Relaxed surfaces of As2Te2S (R-3m)

Miller indices refer to the conventional cell with roughly a = 3.9 Å, c = 27.7 Å. A slab's termination, or an adsorbate's site, needn't be the most stable one. Unless it was free, the lattice is the bulk crystal's, which may come from another functional.

A (0001) slab (4 As, 2 S and 4 Te atoms), relaxed in LDA:
10
Lattice="3.859 0 0 -1.9295 3.342 0 0 0 29.8614" pbc="T T F"
Te 0 0 7.143
As 1.929 1.114 8.763
S 0 2.228 10.274
As 0 0 11.777
Te 1.929 1.114 13.415
Te 0 2.228 16.447
As 0 0 18.084
S 1.929 1.114 19.587
As 0 2.228 21.098
Te 0 0 22.719

A (10-14) slab (12 As, 6 S and 12 Te atoms), relaxed in LDA with the first 14 atoms held:
30
Lattice="3.859 0 0 0 10.3275 0 0 0 32.0495" pbc="T T F"
Te 0 5.57 11.853
As 1.929 0.884 12.86
As 0 8.002 13.16
Te 1.929 3.315 14.166
S 0 0 14.517
Te 1.929 7.012 14.868
As 0 2.325 15.875
As 1.929 9.444 16.175
Te 0 4.757 17.181
S 1.929 1.442 17.532
Te 0 8.454 17.883
As 1.929 3.767 18.89
As 0 0.558 19.19
Te 1.929 6.199 20.196
As 0 5.4 7.566
Te 1.929 0.463 8.001
S 0 7.365 8.519
Te 1.929 4.174 9.001
As 0 10.037 9.656
As 1.929 6.728 10.241
Te 0 1.932 11.175
S 1.929 8.852 11.478
S 0 2.918 20.571
Te 1.929 9.837 20.875
As 0 5.042 21.809
As 1.929 1.733 22.393
Te 0 7.595 23.048
S 1.929 4.404 23.53
Te 0 0.979 24.048
As 1.929 6.369 24.484

A (01-18) slab (12 As, 6 S and 12 Te atoms), relaxed in LDA with the first 10 atoms held:
30
Lattice="3.859 0 0 0 12.8928 0 0 0 27.4592" pbc="T T F"
Te 0 12.734 11.96
As 1.929 1.79 12.282
S 0 3.652 12.522
As 1.929 5.515 12.762
Te 0 7.463 13.084
Te 1.929 10.424 14.375
As 0 12.372 14.697
S 1.929 1.342 14.937
As 0 3.205 15.177
Te 1.929 5.153 15.499
Te 0 4.426 7.162
As 1.929 6.424 7.628
S 0 8.282 7.821
As 1.929 10.372 8.109
Te 0 12.237 8.193
Te 1.929 2.077 9.529
As 0 3.998 9.801
S 1.929 6.035 9.873
As 0 7.951 10.185
Te 1.929 9.837 10.709
Te 0 8.051 16.751
As 1.929 9.937 17.274
S 0 11.852 17.587
As 1.929 0.996 17.658
Te 0 2.918 17.931
Te 1.929 5.65 19.266
As 0 7.515 19.35
S 1.929 9.605 19.638
As 0 11.463 19.831
Te 1.929 0.569 20.297

A (12-35) slab (18 As, 9 S and 18 Te atoms), relaxed in LDA with the first 15 atoms held:
45
Lattice="10.21 0 0 -0.7293 9.5516 0 0 0 24.3743" pbc="T T F"
Te 0.729 1.302 10.826
As 2.188 9.171 10.878
As 6.564 6.035 11.032
S 4.376 7.603 10.955
Te 8.751 4.352 11.084
Te 7.293 1.023 12.058
As 8.751 8.892 12.11
S 0.729 7.324 12.187
Te 5.105 4.074 12.316
As 2.917 5.757 12.265
Te 3.646 0.745 13.29
As 5.105 8.614 13.342
S 7.293 7.046 13.419
Te 1.459 3.795 13.548
As 9.481 5.478 13.497
Te 1.427 2.379 7.145
As 3.454 0.579 7.408
Te 9.684 5.161 7.399
S 5.072 8.433 7.481
As 7.548 6.782 7.558
Te 7.969 2.054 8.291
S 1.603 8.456 8.338
As -0.03 0.6 8.368
Te 5.868 4.988 8.627
As 3.874 6.963 8.68
As 6.642 0.046 9.471
S 8.04 7.817 9.495
Te 4.416 1.649 9.685
As 0.093 6.101 9.792
Te 2.245 4.535 9.959
Te 10.152 0.562 14.416
As 1.366 8.547 14.583
Te 7.982 3.448 14.689
As 5.755 5.051 14.903
S 3.629 6.831 14.879
Te 6.529 0.109 15.748
As 7.795 7.686 15.694
As 2.218 4.497 16.006
S -0.145 6.193 16.037
Te 4.429 3.043 16.083
As 4.12 7.866 16.816
S 6.596 6.216 16.894
As 8.944 4.518 16.966
Te 1.984 9.488 16.975
Te 0.761 2.718 17.23

A (10-17) slab (12 As, 6 S and 12 Te atoms), relaxed in LDA with the first 12 atoms held:
30
Lattice="3.859 0 0 -1.9295 12.1495 0 0 0 29.3991" pbc="T T F"
Te 0 0.445 12.018
Te 1.929 8.839 12.256
As 0 3.125 12.68
S 0 5.714 13.418
As 0 8.304 14.156
Te 1.929 2.59 14.581
Te 0 10.984 14.818
As 1.929 5.27 15.243
S 1.929 7.859 15.981
As 1.929 10.449 16.719
Te 0 4.735 17.144
Te 0 0.98 17.381
Te 1.926 4.744 7.016
As 1.92 11.397 7.893
S -0.004 1.384 8.346
As -0.004 4.253 8.765
Te -0.009 10.553 9.576
Te -0.002 6.75 9.684
As 1.927 1.209 10.187
S 1.928 3.521 10.842
As 1.927 6.22 11.582
As 0.003 7.354 17.817
S 0.002 10.053 18.557
As 1.932 0.216 19.212
Te 1.932 6.823 19.715
Te 1.939 3.021 19.823
As 1.933 9.321 20.634
S 0.004 0.04 21.053
As 0.01 2.177 21.507
Te 0.003 8.83 22.383

A (01-15) slab (12 As, 6 S and 12 Te atoms), relaxed in LDA with the first 10 atoms held:
30
Lattice="3.859 0 0 1.9295 10.8548 0 0 0 29.202" pbc="T T F"
Te 1.929 4.406 12.867
As 3.859 2.435 12.987
S 1.929 0.565 13.167
As 1.929 9.551 13.347
Te 3.859 7.58 13.467
Te 3.859 2.691 15.735
As 1.929 0.72 15.855
S 1.929 9.705 16.035
As 3.859 7.836 16.215
Te 1.929 5.865 16.335
Te 1.928 8.033 7.131
As 3.856 6.206 7.423
S 1.931 4.056 7.583
Te 1.931 0.146 7.722
As 3.86 2.209 7.764
S 3.861 2.28 10.045
As 1.929 4.203 9.952
Te 3.863 6.164 10.089
As 1.931 0.273 10.404
Te 1.927 9.196 10.591
Te 1.932 1.074 18.611
As 1.928 9.998 18.798
Te 3.855 4.106 19.113
As 1.93 6.068 19.25
S 3.857 7.99 19.157
As 3.858 8.061 21.438
Te 1.928 10.124 21.48
S 1.928 6.214 21.619
As 3.862 4.065 21.779
Te 1.931 2.238 22.071

A (12-32) slab (18 As, 9 S and 18 Te atoms), relaxed in LDA with the first 17 atoms held:
45
Lattice="10.21 0 0 -4.3757 9.3547 0 0 0 25.4358" pbc="T T F"
Te 5.834 5.695 10.758
Te 8.022 2.637 10.904
As 0 0.975 11.177
S -2.188 8.786 11.46
As 0 7.242 11.743
Te 2.188 5.581 12.016
Te 4.376 2.523 12.162
As 6.564 0.862 12.435
S 4.376 8.672 12.718
As 6.564 7.129 13.001
Te -1.459 5.467 13.274
Te 0.729 2.409 13.42
As 2.917 0.748 13.693
S 0.729 8.559 13.976
As 2.917 7.015 14.259
Te 5.105 5.353 14.532
Te 7.293 2.296 14.678
Te 8.659 3.153 7.079
As 0.522 1.512 7.608
S -1.51 9.201 7.879
Te 3.1 5.97 8.233
As 0.936 7.565 8.191
Te 5.046 3.026 8.298
As 7.25 1.57 8.584
S 5.257 9.308 8.751
As -2.691 7.889 9.283
Te -0.706 5.886 9.502
As 3.674 1.254 9.74
Te 1.459 2.876 9.755
S 1.423 8.838 9.984
As 3.685 7.204 10.488
As 9.442 0.786 14.948
S -2.882 8.507 15.452
Te 1.458 5.114 15.681
As -0.757 6.736 15.696
Te 3.623 2.104 15.934
As 5.608 0.102 16.153
S 3.495 8.037 16.685
As 5.877 6.42 16.852
Te -2.129 4.964 17.138
As 1.981 0.426 17.245
Te -0.183 2.02 17.203
S 0.051 8.144 17.557
As 2.396 6.479 17.828
Te 4.468 4.837 18.357

A (12-38) slab (20 As, 10 S and 20 Te atoms), relaxed in LDA with the first 20 atoms held:
50
Lattice="10.21 0 0 2.9171 9.9069 0 0 0 25.504" pbc="T T F"
Te 9.481 4.518 10.694
As 7.293 6.194 10.852
S 5.105 7.76 10.97
As 2.917 9.325 11.088
Te 8.022 1.094 11.247
Te 5.834 4.089 11.882
As 3.646 5.765 12.04
S 11.669 7.33 12.158
As 9.481 8.895 12.276
Te 4.376 0.665 12.435
Te 2.188 3.659 13.069
As 10.21 5.335 13.228
S 8.022 6.901 13.346
As 5.834 8.466 13.464
Te 0.729 0.235 13.622
Te 8.751 3.23 14.257
As 6.564 4.906 14.416
S 4.376 6.471 14.534
As 12.398 8.036 14.652
Te 10.21 9.713 14.81
Te 10.41 5.876 7.136
As 8.201 7.375 7.532
S 5.789 9.007 7.608
Te 8.718 2.644 7.74
As 0.549 0.795 7.771
Te 6.554 5.392 8.349
S 12.529 8.945 8.475
As 4.609 7.384 8.642
As 7.282 0.677 8.697
Te 5.04 2.088 8.711
Te 2.977 4.866 9.549
As 11.039 6.417 9.599
S 8.72 8.156 9.575
As 3.703 0.031 9.768
Te 1.472 1.587 10.179
Te 5.092 2.736 15.325
As 2.861 4.293 15.736
S 10.971 6.075 15.93
As 8.652 7.814 15.905
Te 6.504 9.364 15.955
Te 1.524 2.235 16.793
As 9.491 3.646 16.807
As 4.872 6.847 16.862
S 7.162 5.286 17.029
Te 2.926 8.839 17.155
As 6.014 3.528 17.734
Te 8.055 1.68 17.764
S 3.691 5.223 17.896
As 11.49 6.856 17.972
Te 9.281 8.354 18.368

A (1 2 -3 11) slab (20 As, 10 S and 20 Te atoms), relaxed in LDA with the first 18 atoms held:
50
Lattice="10.21 0 0 -3.6464 10.4045 0 0 0 25.7294" pbc="T T F"
As 7.293 5.489 10.872
S 5.105 7.031 11.168
As 2.917 8.572 11.464
Te 5.834 3.28 11.654
Te 0.729 10.219 11.813
As 3.646 4.927 12.003
S 1.459 6.468 12.299
As -0.729 8.01 12.595
Te 2.188 2.717 12.785
Te -2.917 9.657 12.944
As 0 4.365 13.134
S 8.022 5.906 13.43
As 5.834 7.448 13.726
Te 8.751 2.155 13.917
Te 3.646 9.095 14.075
As 6.564 3.802 14.265
S 4.376 5.344 14.561
As 2.188 6.885 14.857
Te 0.145 5.486 7.186
As -1.992 7.034 7.715
S 5.782 8.618 7.97
Te 6.605 4.973 8.291
As 3.47 10.262 8.294
Te 5.045 1.644 8.372
As 4.605 6.89 8.812
S 2.334 8.442 8.84
As -0.058 10.078 9.238
Te 2.976 4.286 9.432
Te 1.377 1.078 9.453
As 0.826 5.813 9.657
S -1.49 7.574 9.846
As 6.634 9.282 10.235
Te -0.737 3.83 10.592
Te 8.04 0.409 10.783
Te 5.087 1.561 14.946
Te 0.008 8.545 15.137
As 2.847 3.093 15.495
S 0.761 4.8 15.884
As -1.555 6.562 16.072
Te 1.54 0.892 16.277
Te 6.504 8.089 16.297
As -0.671 2.296 16.492
S 7.146 3.933 16.889
As 4.876 5.485 16.917
Te 8.082 0.326 17.358
As 6.01 2.112 17.435
Te 2.876 7.401 17.439
S 3.698 3.756 17.76
As 1.263 5.341 18.015
Te -0.874 6.889 18.543

A (1 2 -3 14) slab (22 As, 11 S and 22 Te atoms), relaxed in LDA with the first 21 atoms held:
55
Lattice="10.21 0 0 0 11.0249 0 0 0 26.8714" pbc="T T F"
S 5.105 6.297 11.301
Te 5.834 2.516 11.4
As 2.917 7.8 11.754
As 3.646 4.119 11.916
Te 0.729 9.403 12.269
S 1.459 5.622 12.368
Te 2.188 1.841 12.467
As 9.481 7.125 12.821
As 0 3.444 12.983
Te 7.293 8.728 13.337
S 8.022 4.947 13.436
Te 8.751 1.166 13.535
As 5.834 6.45 13.888
As 6.564 2.768 14.05
Te 3.646 8.052 14.404
S 4.376 4.271 14.503
Te 5.105 0.49 14.602
As 2.188 5.774 14.956
As 2.917 2.093 15.118
Te 0 7.377 15.472
S 0.729 3.596 15.571
Te 0.168 5.214 7.152
As 8.255 6.629 7.894
Te 6.617 4.553 8.295
S 5.797 8.204 8.304
As 3.443 9.802 8.768
As 4.609 6.378 8.961
Te 1.37 0.533 9.073
S 2.322 7.927 9.113
Te 3.004 3.716 9.278
As 0.848 5.211 9.666
As 10.171 9.462 9.687
Te 7.956 10.865 10.007
S 8.746 6.93 10.087
Te 9.498 3.133 10.366
As 6.604 8.635 10.588
As 7.36 4.764 10.891
Te 4.387 10.116 11.288
Te 1.447 10.802 15.584
As 8.684 5.13 15.981
As 9.44 1.258 16.284
Te 6.546 6.76 16.505
S 7.298 2.964 16.784
Te 8.089 10.053 16.864
As 5.874 0.431 17.184
As 4.986 4.682 17.205
Te 2.83 6.178 17.593
S 3.512 1.966 17.759
Te 4.464 9.36 17.798
As 1.225 3.515 17.91
As 2.391 0.091 18.103
S 0.038 1.69 18.568
Te 9.428 5.34 18.576
As 7.789 3.264 18.978
Te 5.666 4.679 19.719

A (11-29) slab (28 As, 14 S and 28 Te atoms), relaxed in LDA with the first 24 atoms held:
70
Lattice="11.0249 0 0 1.3507 13.2995 0 0 0 25.7713" pbc="T T F"
As 10.502 2.293 11.225
As 11.177 8.942 11.225
As 6.82 1.547 11.268
As 7.496 8.197 11.268
Te 4.542 2.898 12.047
Te 5.218 9.548 12.047
S 8.323 3.634 12.066
Te 1.08 4.369 12.086
S 8.999 10.283 12.066
Te 1.755 11.019 12.086
As 6.145 4.975 12.907
As 9.826 5.72 12.864
As 6.82 11.624 12.907
As 10.502 12.37 12.864
S 6.973 0.412 13.705
Te 10.754 1.147 13.725
Te 3.867 6.326 13.686
S 7.648 7.061 13.705
Te 11.429 7.797 13.725
Te 4.542 12.975 13.686
As 4.794 1.753 14.546
As 8.476 2.498 14.503
As 5.47 8.402 14.546
As 9.151 9.148 14.503
Te 8.611 12.423 7.104
Te 7.69 5.819 7.181
S 1.351 13.293 7.33
As 9.031 0.947 7.97
As 1.462 2.158 8.162
As 9.321 7.677 8.157
As 2.176 8.932 8.252
Te 6.455 2.557 8.742
S 10.668 3.319 8.72
Te 7.217 9.272 8.73
S 11.312 9.98 8.724
Te 3.887 10.878 8.752
Te 3.275 4.207 8.862
As 1.637 12.171 9.436
As 7.853 4.648 9.505
As 8.735 11.405 9.5
As 1.069 5.361 9.587
S 9.055 0.209 10.171
S 9.609 6.873 10.232
Te 6.597 12.709 10.432
Te 1.805 0.918 10.523
Te 5.823 6.111 10.485
Te 2.455 7.576 10.598
Te 2.492 3.119 15.173
Te 3.142 9.777 15.249
Te 10.148 4.584 15.287
Te 10.726 11.285 15.34
S 6.363 3.822 15.539
S 6.917 10.486 15.6
As 3.877 5.334 16.185
As 8.119 6.047 16.267
As 4.661 11.824 16.335
As 8.587 12.589 16.271
Te 1.671 6.488 16.909
S 4.659 0.715 17.047
Te 8.754 1.423 17.042
Te 9.516 8.138 17.03
Te 2.411 13.116 17.02
S 5.304 7.376 17.052
As 2.771 1.763 17.519
As 6.651 3.018 17.615
As 3.484 8.537 17.609
As 6.94 9.748 17.801
S 4.946 10.702 18.441
Te 8.282 4.876 18.591
Te 8.712 11.572 18.667

A (11-26) slab (28 As, 14 S and 28 Te atoms), relaxed in LDA with the first 28 atoms held:
70
Lattice="10.3275 0 0 -2.8839 13.0532 0 0 0 26.7384" pbc="T T F"
As 9.769 2.158 11.274
Te 4.128 4.335 11.275
As 8.327 8.685 11.274
Te 2.686 10.861 11.275
As 6.56 0.308 11.899
Te 0.432 4.659 11.898
As 5.118 6.835 11.899
Te -1.01 11.185 11.898
S 7.444 2.785 12.478
S 6.002 9.312 12.478
Te 4.128 0.912 13.058
As 8.327 5.262 13.057
Te 2.686 7.439 13.058
As 6.885 11.789 13.057
Te 0.432 1.236 13.68
As 5.118 3.412 13.682
Te -1.01 7.763 13.68
As 3.676 9.939 13.682
S 6.002 5.889 14.261
S 4.56 12.416 14.261
As 8.327 1.84 14.839
Te 2.686 4.016 14.841
As 6.885 8.366 14.839
Te 1.244 10.543 14.841
Te 9.317 4.34 15.463
As 3.676 6.516 15.464
Te 7.875 10.867 15.463
As 2.234 13.043 15.464
S 0.041 0.01 7.319
Te 4.278 11.016 7.638
Te 5.641 4.47 7.671
As 0.917 2.505 7.942
As -0.593 9.186 8.031
As 8.314 0.32 8.286
Te 0.524 11.572 8.309
Te 2.091 5.039 8.379
As 6.477 6.833 8.519
S 9.259 3.087 8.759
S 7.714 9.637 8.843
As -1.88 12.145 9.334
As -0.25 5.49 9.449
Te 5.47 1.109 9.505
Te 4.076 7.716 9.481
As 6.357 3.541 10.024
As 4.992 10.225 10.002
Te 1.939 1.534 10.231
Te 0.483 8.073 10.24
S 7.35 6.218 10.495
S 5.991 12.773 10.454
S 4.654 8.983 16.243
S 6.012 2.429 16.285
Te 2.621 0.614 16.507
Te 1.192 7.128 16.498
As 7.012 4.977 16.737
As 5.646 11.66 16.714
Te 9.417 1.04 17.234
Te 7.927 7.485 17.257
As 1.926 9.712 17.289
As 3.555 3.057 17.404
S 4.289 5.565 17.895
S 2.744 12.114 17.98
As 5.527 8.368 18.22
Te 1.152 3.629 18.43
Te -0.415 10.163 18.36
As 6.573 1.829 18.452
As 2.269 6.016 18.707
As 0.759 12.696 18.797
Te 7.725 4.185 19.1
Te 6.362 10.731 19.067
S 4.519 2.138 19.42
